Relaxed structures: Fm-3m Ag(100) on Pm-3m PrHg(100)

9 cells of Ag(100) on 5 of PrHg(100), with [01-1] along [012]; the film is strained by −1.2% and −1.2% in the plane and +1.7% along its normal. The learned potential PET-MAD placed the film on the substrate, for up to three pairs of terminations. DFT then relaxed up to 6 Å on each side of the interface, with the rest of the substrate held and the rest of the film rigid, and the same atoms of each slab alone.

The interface (Ag54Hg20Pr20), relaxed in r2SCAN+rVV10:
94
Lattice="3.8251 7.6502 0 -7.6502 3.8251 0 0 0 40.32" pbc="T T F"
Hg -1.905 1.903 6.834
Hg -5.73 5.728 6.834
Hg -1.905 5.728 6.834
Hg 1.92 5.728 6.834
Hg -1.905 9.554 6.834
Pr -3.819 3.817 8.647
Pr 0.006 3.817 8.647
Pr -3.819 7.643 8.647
Pr 0.006 7.642 8.647
Pr -3.819 11.468 8.647
Hg -1.903 1.915 10.624
Hg -5.729 5.74 10.624
Hg -1.903 5.74 10.624
Hg 1.922 5.74 10.624
Hg -1.903 9.566 10.624
Pr 0 0 12.63
Pr -3.825 3.825 12.63
Pr 0 3.825 12.63
Pr -3.825 7.65 12.63
Pr 0 7.65 12.63
Hg -1.913 1.913 14.543
Hg -5.738 5.738 14.543
Hg -1.913 5.738 14.543
Hg 1.913 5.738 14.543
Hg -1.913 9.563 14.543
Pr -0.001 0.004 16.277
Pr -3.862 3.821 16.489
Pr 0.027 3.804 16.473
Pr -3.824 7.655 16.497
Pr 0.004 7.676 16.496
Hg -1.77 1.827 18.324
Hg -1.911 5.69 18.33
Hg 2.034 5.862 18.308
Hg -5.912 5.553 18.436
Hg -2.101 9.749 18.416
Pr -3.985 7.284 20.246
Pr -0.391 7.837 20.238
Pr -3.491 3.622 20.271
Pr 0.225 4.191 20.266
Pr 3.683 7.645 20.349
Ag -2.447 1.257 22.69
Ag -6.312 6.306 22.712
Ag -5.049 8.946 22.726
Ag -1.255 10.168 22.758
Ag -1.277 3.78 22.879
Ag -3.782 5.143 22.891
Ag 0.084 6.311 22.864
Ag -2.443 7.649 22.879
Ag -7.566 3.799 23.197
Ag -3.159 3.15 24.916
Ag 0.708 4.41 24.905
Ag -1.848 5.719 24.934
Ag -4.421 7.03 24.916
Ag -0.539 8.277 24.913
Ag -0.606 1.937 24.969
Ag -5.624 4.475 24.985
Ag 1.93 6.967 24.968
Ag -3.1 9.49 24.985
Ag -2.491 1.253 27.029
Ag -5.036 2.529 27.033
Ag -7.588 3.805 27.01
Ag -1.225 3.809 27.02
Ag -3.756 5.092 27.023
Ag 0.058 6.344 27.019
Ag -6.318 6.36 27.03
Ag -2.478 7.623 27.022
Ag -5.041 8.903 27.032
Ag -0.577 1.892 29.109
Ag -3.127 3.167 29.109
Ag -5.677 4.442 29.109
Ag 0.699 4.442 29.109
Ag -1.852 5.718 29.109
Ag -4.402 6.992 29.109
Ag 1.974 6.992 29.109
Ag -0.577 8.268 29.109
Ag -3.127 9.543 29.109
Ag -2.492 1.253 31.193
Ag -5.042 2.528 31.193
Ag -7.592 3.803 31.193
Ag -1.217 3.803 31.193
Ag -3.767 5.078 31.193
Ag -6.317 6.353 31.193
Ag 0.058 6.353 31.193
Ag -2.492 7.628 31.193
Ag -5.042 8.903 31.193
Ag -0.579 1.892 33.238
Ag -3.13 3.167 33.238
Ag -5.68 4.442 33.238
Ag 0.696 4.442 33.238
Ag -1.854 5.717 33.238
Ag -4.405 6.993 33.238
Ag 1.971 6.992 33.238
Ag -0.579 8.268 33.238
Ag -3.13 9.543 33.238

The strained slab of Fm-3m Ag(100) alone (Ag54), relaxed in r2SCAN+rVV10:
54
Lattice="3.8251 7.6502 0 -7.6502 3.8251 0 0 0 24" pbc="T T F"
Ag -2.494 1.25 6.87
Ag -5.043 2.528 6.87
Ag -7.594 3.801 6.871
Ag -1.224 3.803 6.87
Ag -3.773 5.081 6.87
Ag -6.324 6.355 6.87
Ag 0.053 6.352 6.87
Ag -2.496 7.63 6.87
Ag -5.047 8.903 6.87
Ag -0.584 1.89 8.888
Ag -3.133 3.165 8.888
Ag -5.683 4.441 8.888
Ag 0.69 4.44 8.888
Ag -1.86 5.716 8.888
Ag -4.41 6.992 8.888
Ag 1.967 6.989 8.888
Ag -0.582 8.265 8.888
Ag -3.132 9.54 8.888
Ag -7.595 3.803 10.95
Ag -2.495 1.252 10.95
Ag -5.045 2.528 10.95
Ag -1.221 3.803 10.95
Ag -3.771 5.078 10.95
Ag -6.321 6.353 10.95
Ag 0.054 6.353 10.95
Ag -2.495 7.628 10.95
Ag -5.045 8.903 10.95
Ag -0.582 1.89 13.039
Ag -3.132 3.165 13.039
Ag -5.682 4.44 13.039
Ag 0.693 4.44 13.039
Ag -1.857 5.715 13.039
Ag -4.407 6.99 13.039
Ag 1.968 6.99 13.039
Ag -0.582 8.265 13.039
Ag -3.132 9.54 13.039
Ag -2.497 1.251 15.123
Ag -5.048 2.526 15.123
Ag -7.598 3.801 15.123
Ag -1.222 3.801 15.123
Ag -3.772 5.076 15.123
Ag -6.322 6.351 15.123
Ag 0.053 6.351 15.123
Ag -2.497 7.626 15.123
Ag -5.048 8.901 15.123
Ag -0.585 1.89 17.168
Ag -3.135 3.165 17.168
Ag -5.685 4.44 17.168
Ag 0.69 4.44 17.168
Ag -1.86 5.715 17.168
Ag -4.41 6.99 17.168
Ag 1.965 6.99 17.168
Ag -0.585 8.265 17.168
Ag -3.135 9.54 17.168

The interface (Ag54Hg20Pr20), relaxed in r2SCAN+rVV10:
94
Lattice="3.8251 7.6502 0 -7.6502 3.8251 0 0 0 40.32" pbc="T T F"
Pr -3.818 3.817 7.178
Pr 0.007 3.817 7.178
Pr -3.818 7.643 7.178
Pr 0.007 7.643 7.178
Pr -3.818 11.468 7.178
Hg -1.906 1.908 8.953
Hg -5.731 5.733 8.953
Hg -1.906 5.733 8.953
Hg 1.92 5.733 8.953
Hg -1.906 9.559 8.953
Pr -3.825 3.823 11.072
Pr 0.001 3.823 11.072
Pr -3.825 7.648 11.072
Pr 0.001 7.648 11.072
Pr -3.825 11.473 11.072
Hg -1.913 1.913 13.01
Hg -5.738 5.738 13.01
Hg -1.913 5.738 13.01
Hg 1.913 5.738 13.01
Hg -1.913 9.563 13.01
Pr 0 0 14.922
Pr -3.825 3.825 14.922
Pr 0 3.825 14.922
Pr -3.825 7.65 14.922
Pr 0 7.65 14.922
Hg -1.859 1.857 16.785
Hg 1.91 5.735 16.835
Hg -5.793 5.802 16.789
Hg -1.858 5.798 16.788
Hg -1.974 9.498 16.792
Pr -3.83 3.824 18.389
Pr -0.139 0.109 18.868
Pr 0.127 3.713 18.88
Pr -0.124 7.518 18.887
Pr -3.718 7.78 18.899
Hg -2.294 2.019 20.463
Hg -2.029 5.346 20.474
Hg -5.37 5.622 20.468
Hg -1.811 9.953 20.471
Hg 1.903 5.743 20.612
Ag -3.84 3.824 22.485
Ag -0.154 5.601 22.598
Ag -5.612 7.506 22.593
Ag 1.761 7.797 22.597
Ag -3.693 9.702 22.595
Ag -1.008 2.908 22.691
Ag -6.675 4.748 22.691
Ag -2.918 6.657 22.689
Ag -0.935 8.64 22.689
Ag -3.051 1.979 24.689
Ag -5.689 3.036 24.689
Ag -1.992 4.617 24.69
Ag -4.63 5.674 24.688
Ag 1.9 5.739 24.683
Ag -0.592 0.602 24.89
Ag 0.564 3.228 24.888
Ag -0.613 7.074 24.889
Ag -3.24 8.228 24.888
Ag -3.84 3.827 26.815
Ag -1.301 2.583 26.885
Ag -6.378 5.072 26.885
Ag -0.024 5.133 26.876
Ag -2.595 6.365 26.885
Ag -5.145 7.642 26.876
Ag 1.292 7.662 26.877
Ag -1.259 8.938 26.885
Ag -3.83 10.171 26.876
Ag -0.652 0.639 28.95
Ag -3.202 1.914 28.95
Ag -5.752 3.189 28.95
Ag 0.623 3.189 28.95
Ag -1.927 4.464 28.95
Ag -4.477 5.739 28.95
Ag 1.898 5.739 28.95
Ag -0.652 7.014 28.95
Ag -3.202 8.289 28.95
Ag -1.292 2.55 31.034
Ag -3.842 3.825 31.034
Ag -6.392 5.1 31.034
Ag -0.017 5.1 31.034
Ag -2.567 6.375 31.034
Ag -5.117 7.65 31.034
Ag 1.258 7.65 31.034
Ag -1.292 8.925 31.034
Ag -3.842 10.2 31.034
Ag -0.655 0.639 33.079
Ag -3.205 1.914 33.079
Ag -5.755 3.189 33.079
Ag 0.62 3.189 33.079
Ag -1.93 4.464 33.079
Ag -4.48 5.739 33.079
Ag 1.895 5.739 33.079
Ag -0.655 7.014 33.079
Ag -3.205 8.289 33.079
